Relaxed surfaces of TiCu4Te4 (P-43m)

Miller indices refer to the conventional cell with roughly a = 5.9 Å. A slab's termination, or an adsorbate's site, needn't be the most stable one. Unless it was free, the lattice is the bulk crystal's, which may come from another functional.

A (100) slab (12 Cu, 12 Te and 3 Ti atoms), relaxed in r2SCAN+rVV10 with the first 15 atoms held:
27
Lattice="5.9528 0 0 0 5.9528 0 0 0 32.5583" pbc="T T F"
Te 1.509 1.509 11.836
Te 4.444 4.444 11.836
Cu 0 0 13.303
Cu 2.976 2.976 13.303
Te 4.444 1.509 14.77
Te 1.509 4.444 14.77
Ti 0 0 16.279
Cu 2.976 0 16.279
Cu 0 2.976 16.279
Te 1.509 1.509 17.788
Te 4.444 4.444 17.788
Cu 0 0 19.256
Cu 2.976 2.976 19.256
Te 4.444 1.509 20.723
Te 1.509 4.444 20.723
Te 4.502 1.451 8.673
Te 1.451 4.502 8.673
Cu 2.976 2.976 10.076
Cu 2.976 0 10.236
Cu 0 2.976 10.236
Ti 0 0 10.294
Ti 0 0 22.218
Cu 2.976 0 22.251
Cu 0 2.976 22.251
Te 1.575 1.575 23.754
Te 4.378 4.378 23.754
Cu 0 0 24.786

A (111) slab (12 Cu, 12 Te and 3 Ti atoms), relaxed in r2SCAN+rVV10 with the first 9 atoms held:
27
Lattice="8.4185 0 0 4.2092 7.2906 0 0 0 23.2921" pbc="T T F"
Cu 2.105 1.215 10.787
Cu 6.314 1.215 10.787
Cu 4.209 4.86 10.787
Cu 8.418 4.86 10.787
Te 8.418 2.464 11.634
Te 6.344 6.058 11.634
Te 10.493 6.058 11.634
Te 4.209 2.43 11.682
Ti 0 0 12.505
Te 8.418 4.86 8.139
Te 2.002 1.156 8.162
Te 6.417 1.156 8.162
Cu 6.317 3.647 8.188
Cu 10.52 3.647 8.188
Te 4.209 4.979 8.162
Cu 8.418 7.287 8.188
Ti 4.209 2.43 9.071
Cu 0 0 9.594
Cu 4.209 2.43 14.209
Cu 8.418 2.411 14.233
Cu 6.297 6.085 14.233
Cu 10.54 6.085 14.233
Te 0 0 15.144
Te 4.209 0.041 15.114
Te 2.14 3.625 15.114
Te 6.279 3.625 15.114
Ti 8.418 4.86 15.688

A (211) slab (20 Cu, 20 Te and 5 Ti atoms), relaxed in r2SCAN+rVV10 with the first 14 atoms held:
45
Lattice="8.4185 0 0 0 10.3105 0 0 0 26.8853" pbc="T T F"
Ti 4.209 0 12.21
Te 0 2.566 12.245
Te 4.209 2.614 12.21
Cu 0 5.155 12.21
Cu 4.209 5.155 12.21
Te 2.134 6.002 13.408
Te 6.284 6.002 13.408
Cu 2.105 8.592 13.426
Cu 6.314 8.592 13.426
Cu 0 1.718 14.641
Cu 4.209 1.718 14.641
Ti 0 6.874 14.641
Te 0 9.488 14.641
Te 4.209 9.439 14.675
Cu 0 1.848 7.717
Te 2.25 2.431 8.524
Te 6.169 2.431 8.524
Cu 2.101 4.836 9.212
Cu 6.317 4.836 9.212
Te 4.209 5.983 9.712
Ti 0 3.356 9.76
Te 0 6.075 9.759
Cu 4.209 8.309 10.462
Cu 2.107 1.697 11.008
Cu 6.312 1.697 11.008
Te 2.023 9.419 10.957
Te 6.395 9.419 10.957
Cu 0 7.805 11.878
Te 2.115 2.659 15.786
Te 6.304 2.659 15.786
Cu 2.12 5.248 15.887
Cu 6.298 5.248 15.887
Cu 0 1.936 17.146
Te 0 6.025 17.131
Te 4.209 6.093 17.13
Cu 0 8.599 17.081
Cu 4.209 8.631 17.086
Ti 4.209 3.516 17.154
Cu 2.149 1.719 18.335
Cu 6.27 1.719 18.335
Te 2.133 9.424 18.336
Te 6.286 9.424 18.336
Ti 0 0.079 19.321
Te 4.209 2.616 19.558
Te 0 2.631 19.659

A (211) slab (20 Cu, 20 Te and 5 Ti atoms), relaxed in r2SCAN+rVV10 with the first 18 atoms held:
45
Lattice="8.4185 0 0 0 10.3105 0 0 0 25.6874" pbc="T T F"
Cu 0 1.718 11.012
Cu 4.209 1.718 11.012
Ti 0 6.874 11.012
Te 4.209 9.439 11.047
Te 0 9.488 11.012
Te 2.075 2.566 12.21
Te 6.344 2.566 12.21
Cu 2.105 5.155 12.228
Cu 6.314 5.155 12.228
Ti 4.209 3.437 13.443
Te 4.209 6.051 13.443
Cu 0 8.592 13.443
Cu 4.209 8.592 13.443
Te 0 6.002 13.477
Te 2.134 9.439 14.641
Te 6.284 9.439 14.641
Cu 2.105 1.718 14.658
Cu 6.314 1.718 14.658
Te 2.084 9.261 7.304
Te 6.334 9.261 7.304
Cu 2.073 1.32 8.075
Cu 6.345 1.32 8.075
Te 4.209 2.6 8.525
Ti 4.209 10.141 8.497
Te 0 2.544 8.56
Cu 0 4.864 9.304
Te 2.189 5.985 9.766
Te 6.23 5.985 9.766
Cu 2.094 8.595 9.784
Cu 6.325 8.595 9.784
Cu 4.209 4.327 10.557
Te 0 2.785 15.744
Ti 0 0.086 15.884
Cu 4.209 5.15 15.869
Te 4.209 2.641 15.972
Cu 0 5.519 15.973
Cu 4.209 0.108 16.144
Ti 4.209 7.639 16.41
Te 2.146 6.098 17.211
Te 6.272 6.098 17.211
Cu 1.977 8.742 17.162
Cu 6.442 8.742 17.162
Cu 0 1.651 17.92
Te 4.209 9.389 18.443
Te 0 9.57 18.494

A (110) slab (12 Cu, 12 Te and 3 Ti atoms), relaxed in r2SCAN+rVV10:
27
Lattice="5.9528 0 0 0 8.4185 0 0 0 27.3871" pbc="T T F"
Te 1.409 0.007 7.352
Cu 0.102 6.426 7.883
Te 4.316 2.173 9.406
Cu 2.847 0.032 9.508
Ti 5.806 0.025 9.483
Te 4.212 6.211 9.513
Cu 4.172 4.106 11.276
Cu 5.828 2.146 11.536
Te 1.474 4.193 11.541
Cu 5.834 6.237 11.547
Te 1.351 8.414 11.629
Cu 2.834 0.006 13.694
Te 4.395 2.041 13.694
Cu 2.992 4.215 13.694
Ti 5.904 4.208 13.694
Te 4.397 6.384 13.694
Te 1.474 4.193 15.847
Cu 5.834 6.237 15.84
Te 1.351 8.414 15.758
Cu 5.828 2.146 15.851
Cu 4.172 4.106 16.111
Cu 2.847 0.032 17.879
Ti 5.806 0.025 17.904
Te 4.212 6.211 17.874
Te 4.316 2.173 17.981
Cu 0.102 6.426 19.504
Te 1.409 0.007 20.035

A (221) slab (24 Cu, 24 Te and 6 Ti atoms), relaxed in r2SCAN+rVV10 with the first 20 atoms held:
54
Lattice="8.4185 0 0 4.2092 12.6277 0 0 0 26.6615" pbc="T T F"
Te 8.418 10.553 11.319
Te 4.209 10.533 11.374
Cu 4.209 5.612 11.836
Cu 8.418 5.612 11.836
Te 6.284 6.996 12.325
Te 10.553 6.996 12.325
Cu 2.105 2.105 12.828
Cu 6.314 2.105 12.828
Ti 8.418 8.418 12.828
Te 4.209 3.537 13.303
Te 8.418 3.518 13.359
Cu 4.209 11.225 13.82
Cu 8.418 11.225 13.82
Te 6.284 12.608 14.309
Te 10.553 12.608 14.309
Ti 4.209 1.403 14.812
Cu 6.314 7.717 14.812
Cu 10.523 7.717 14.812
Te 4.209 9.15 15.287
Te 8.418 9.13 15.343
Te 4.209 12.041 7.363
Te 6.379 8.48 8.277
Te 10.458 8.48 8.277
Cu 4.209 7.272 8.658
Ti 4.209 9.947 8.795
Te 4.209 4.919 9.333
Te 8.418 4.963 9.318
Cu 2.124 3.684 9.647
Cu 6.294 3.684 9.647
Cu 8.418 7.649 9.769
Cu 4.209 12.614 9.828
Te 2.19 1.286 10.338
Te 6.229 1.286 10.338
Cu 6.343 9.089 10.785
Cu 10.494 9.089 10.785
Ti 8.418 2.708 10.86
Cu 4.209 0.591 11.991
Cu 8.418 4.006 15.819
Cu 4.209 4.173 15.809
Te 2.036 5.529 16.204
Te 6.383 5.529 16.204
Cu 8.418 11.571 16.497
Ti 4.209 7.015 16.731
Cu 2.189 0.609 16.827
Cu 6.23 0.609 16.827
Te 8.418 2.028 17.364
Te 4.209 2.125 17.374
Cu 4.209 9.754 17.776
Te 6.395 11.081 18.324
Te 10.442 11.081 18.324
Cu 2.492 6.289 18.499
Cu 5.926 6.289 18.499
Ti 4.209 12.429 18.573
Te 4.209 7.754 19.473

A (221) slab (24 Cu, 24 Te and 6 Ti atoms), relaxed in r2SCAN+rVV10 with the first 22 atoms held:
54
Lattice="8.4185 0 0 4.2092 12.6277 0 0 0 26.1445" pbc="T T F"
Te 8.418 4.94 10.801
Te 4.209 4.921 10.857
Cu 0 0 11.319
Cu 4.209 0 11.319
Te 2.134 1.383 11.808
Te 6.284 1.383 11.808
Ti 8.418 2.806 12.311
Cu 6.314 9.12 12.311
Cu 10.523 9.12 12.311
Te 4.209 10.533 12.842
Te 8.418 10.553 12.786
Cu 4.209 5.612 13.303
Cu 8.418 5.612 13.303
Te 6.284 6.996 13.792
Te 10.553 6.996 13.792
Cu 2.105 2.105 14.295
Cu 6.314 2.105 14.295
Ti 8.418 8.418 14.295
Te 4.209 3.537 14.77
Te 8.418 3.518 14.826
Cu 4.209 11.225 15.287
Cu 8.418 11.225 15.287
Te 2.049 2.976 7.76
Te 6.37 2.976 7.76
Cu 4.209 1.758 8.197
Ti 4.209 4.327 8.353
Te 8.418 11.998 8.761
Te 4.209 12.063 8.755
Cu 6.328 10.78 9.095
Cu 10.509 10.78 9.095
Cu 8.418 2.051 9.452
Cu 4.209 7.18 9.841
Te 6.421 8.366 9.777
Te 10.416 8.366 9.777
Cu 2.065 3.482 10.294
Cu 6.353 3.482 10.294
Ti 4.209 9.842 10.316
Cu 8.418 7.621 11.549
Te 6.261 12.61 15.745
Te 10.576 12.61 15.745
Ti 4.209 1.379 16.26
Cu 6.322 7.725 16.299
Cu 10.515 7.725 16.299
Te 8.418 9.137 16.809
Te 4.209 9.156 16.818
Cu 4.209 4.188 17.274
Cu 8.418 3.897 17.45
Te 2.052 5.565 17.725
Te 6.366 5.565 17.725
Cu 1.947 1.382 17.855
Cu 6.471 1.382 17.855
Ti 4.209 6.902 18.037
Te 4.209 2.115 18.787
Te 8.418 2.109 19.194

A (210) slab (16 Cu, 16 Te and 4 Ti atoms), relaxed in r2SCAN+rVV10 with the first 16 atoms held:
36
Lattice="5.9528 0 0 0 13.3108 0 0 0 26.6797" pbc="T T F"
Cu 0 0 11.343
Cu 2.976 6.655 11.343
Te 1.509 1.987 12.037
Te 4.444 8.624 11.999
Cu 0 3.993 12.674
Ti 0 10.649 12.674
Cu 2.976 10.649 12.674
Te 1.509 5.999 13.312
Te 4.444 12.673 13.349
Cu 2.976 1.331 14.005
Cu 0 7.986 14.005
Te 4.444 3.3 14.662
Te 1.509 9.974 14.699
Ti 0 5.324 15.336
Cu 2.976 5.324 15.336
Cu 0 11.98 15.336
Cu 0.017 1.438 7.759
Te 1.573 3.337 7.954
Te 1.709 7.315 9.212
Cu 0.457 5.191 9.275
Te 4.36 0.494 9.364
Cu 2.985 2.6 9.983
Ti 5.913 2.603 10.025
Cu 0.558 9.005 10.561
Te 4.428 4.647 10.73
Te 1.538 11.324 10.662
Cu 3.977 9.305 14.553
Te 1.372 0.777 15.904
Te 4.46 7.319 16.129
Cu 5.883 2.772 16.799
Cu 3.093 2.891 16.897
Te 4.434 11.379 17.345
Cu 3.325 0.349 17.438
Te 1.459 4.774 17.465
Ti 0.019 0.032 17.988
Te 4.544 2.037 18.913

A (320) slab (28 Cu, 28 Te and 7 Ti atoms), relaxed in r2SCAN+rVV10 with the first 24 atoms held:
63
Lattice="5.9528 0 0 0 21.463 0 0 0 27.908" pbc="T T F"
Te 4.444 0.442 11.896
Te 1.509 11.138 11.919
Cu 2.976 2.477 12.303
Cu 0 13.208 12.303
Te 4.444 4.511 12.71
Te 1.509 15.278 12.687
Ti 0 6.604 13.129
Cu 2.976 6.604 13.129
Cu 0 17.336 13.129
Te 4.444 8.697 13.547
Te 1.509 19.393 13.57
Cu 0 0 13.954
Cu 2.976 10.732 13.954
Te 1.509 2.07 14.338
Te 4.444 12.766 14.361
Cu 0 4.128 14.78
Ti 0 14.859 14.78
Cu 2.976 14.859 14.78
Te 1.509 6.185 15.221
Te 4.444 16.952 15.198
Cu 0 8.255 15.605
Cu 2.976 18.987 15.605
Te 1.509 10.325 15.989
Te 4.444 21.021 16.012
Te 4.432 1.233 7.722
Ti 5.871 3.344 8.262
Te 4.35 5.457 8.516
Cu 3.245 3.189 8.856
Te 4.528 9.441 9.266
Te 1.452 20.118 9.274
Cu 0.032 0.771 9.787
Cu 2.784 0.782 9.797
Ti 0.058 11.536 9.824
Te 4.561 13.648 10.152
Cu 3.362 11.439 10.274
Te 1.291 2.981 10.433
Cu 5.794 5.177 10.63
Cu 4.204 7.227 10.838
Te 4.465 17.721 10.924
Te 1.542 7.071 10.988
Cu 5.929 9.066 11.447
Cu 2.959 19.795 11.403
Ti 0.013 19.784 11.462
Cu 3.987 15.944 12.742
Ti 5.896 1.698 16.419
Cu 2.967 1.66 16.463
Cu 0.007 12.4 16.458
Cu 0.579 16.823 16.661
Te 4.369 3.828 16.785
Te 1.533 14.476 16.872
Cu 0.509 20.652 17.472
Cu 2.665 5.714 17.564
Te 4.374 7.746 17.57
Te 1.809 18.592 17.86
Ti 5.895 9.851 18.032
Cu 2.972 9.888 18.098
Cu 0.383 3.62 18.355
Te 1.488 1.305 18.526
Te 4.369 12.036 18.48
Cu 0.399 7.276 19.067
Te 1.608 5.23 19.765
Te 1.538 9.287 20.155
Cu 5.94 11.206 20.189

A (320) slab (56 Cu, 56 Te and 14 Ti atoms), relaxed in r2SCAN+rVV10:
126
Lattice="11.9055 0 0 0 21.463 0 0 0 26.257" pbc="T T F"
Te 4.377 1.225 7.727
Te 10.358 1.27 7.749
Cu 0.03 10.029 7.747
Te 7.316 11.937 7.68
Te 1.483 12.013 7.682
Te 1.462 16.176 8.139
Te 7.308 16.205 8.177
Ti 5.857 3.304 8.298
Ti 11.836 3.305 8.278
Te 4.369 5.439 8.562
Te 10.352 5.447 8.565
Cu 0.346 14.046 8.701
Cu 6.355 14.004 8.745
Cu 3.198 3.203 8.794
Cu 9.157 3.225 8.78
Te 4.326 9.359 9.235
Te 10.168 9.378 9.337
Te 1.35 20.207 9.356
Cu 6.32 17.989 9.547
Te 7.416 20.261 9.455
Cu 0.435 17.838 9.646
Ti 5.805 11.5 9.722
Cu 8.802 11.584 9.732
Cu 3.711 21.117 9.664
Cu 2.92 11.47 9.772
Ti 11.742 11.57 9.789
Cu 5.851 0.801 9.931
Cu 11.733 0.793 9.88
Te 4.31 13.662 10.206
Te 10.248 13.707 10.184
Cu 2.648 15.752 10.295
Cu 8.54 15.789 10.302
Te 1.311 2.859 10.421
Te 7.272 2.889 10.413
Cu 11.817 5.032 10.681
Cu 5.834 5.054 10.672
Cu 4.2 7.158 10.72
Cu 10.183 7.056 10.767
Te 1.52 7.024 11.01
Te 7.478 7.008 11.013
Te 4.351 17.677 11.081
Te 10.276 17.681 11.073
Cu 5.866 9.019 11.324
Cu 11.818 9.02 11.351
Cu 2.873 19.782 11.546
Ti 5.859 19.817 11.546
Cu 8.839 19.808 11.545
Ti 11.782 19.812 11.548
Te 1.399 11.109 11.838
Te 7.338 11.103 11.83
Te 10.279 0.447 11.991
Te 4.353 0.469 12.098
Cu 11.873 13.26 12.131
Cu 5.85 13.199 12.218
Cu 2.855 2.498 12.419
Cu 8.826 2.479 12.4
Te 1.45 15.311 12.611
Te 7.377 15.276 12.621
Te 4.425 4.48 12.765
Te 10.395 4.462 12.774
Cu 3.029 6.62 13.126
Ti 5.946 6.608 13.126
Cu 8.982 6.588 13.131
Ti 11.899 6.6 13.131
Cu 5.864 17.331 13.146
Cu 11.817 17.34 13.111
Te 4.442 8.746 13.483
Te 10.378 8.728 13.492
Te 1.424 19.395 13.636
Te 7.403 19.36 13.646
Cu 8.807 10.71 13.838
Cu 2.874 10.729 13.857
Cu 11.803 0.009 14.039
Cu 5.921 21.411 14.126
Te 10.306 12.739 14.159
Te 4.326 12.761 14.266
Te 1.385 2.105 14.427
Te 7.351 2.099 14.419
Cu 2.887 14.863 14.712
Ti 5.83 14.86 14.709
Cu 8.826 14.889 14.711
Ti 11.812 14.854 14.711
Cu 5.865 4.188 14.906
Cu 11.818 4.189 14.933
Te 1.525 6.2 15.244
Te 7.473 6.184 15.247
Te 4.324 16.99 15.184
Te 10.304 16.994 15.176
Cu 10.153 6.05 15.537
Cu 4.231 6.152 15.49
Cu 5.864 8.176 15.576
Cu 11.787 8.154 15.585
Te 1.319 10.319 15.844
Te 7.264 10.349 15.836
Cu 2.587 18.882 15.955
Cu 8.601 18.919 15.962
Te 4.296 20.964 16.073
Te 10.262 21.009 16.051
Cu 11.804 12.407 16.326
Cu 5.781 12.415 16.377
Cu 2.849 1.624 16.525
Ti 5.789 1.638 16.468
Cu 8.873 1.738 16.485
Ti 11.757 1.708 16.535
Cu 9.663 13.554 16.593
Cu 6.388 16.833 16.611
Cu 0.367 16.682 16.71
Te 1.463 14.41 16.802
Te 4.215 3.83 16.92
Te 7.303 14.464 16.901
Te 10.279 3.849 17.022
Cu 3.205 9.983 17.477
Cu 9.151 10.005 17.463
Cu 0.402 20.667 17.512
Cu 6.298 20.625 17.556
Te 4.399 7.761 17.692
Te 10.321 7.769 17.695
Ti 5.883 9.903 17.979
Ti 11.81 9.904 17.959
Te 1.355 18.466 18.08
Te 7.415 18.495 18.118
Cu 5.983 3.179 18.51
Te 4.405 11.938 18.508
Te 10.33 11.983 18.53
Te 7.436 1.195 18.575
Te 1.364 1.271 18.577
